Relaxed crystal structures

Cd3MnTe4 (I-42m), relaxed in r2SCAN:
{"group": "I-42m", "cell": {"a": 6.502, "c": 12.986}, "sites": [["Mn", "2a", 0, 0, 0], ["Cd", "2b", 0, 0, 0.5], ["Cd", "4d", 0, 0.5, 0.25], ["Te", "8i", 0.2432, 0.2432, 0.122]]}
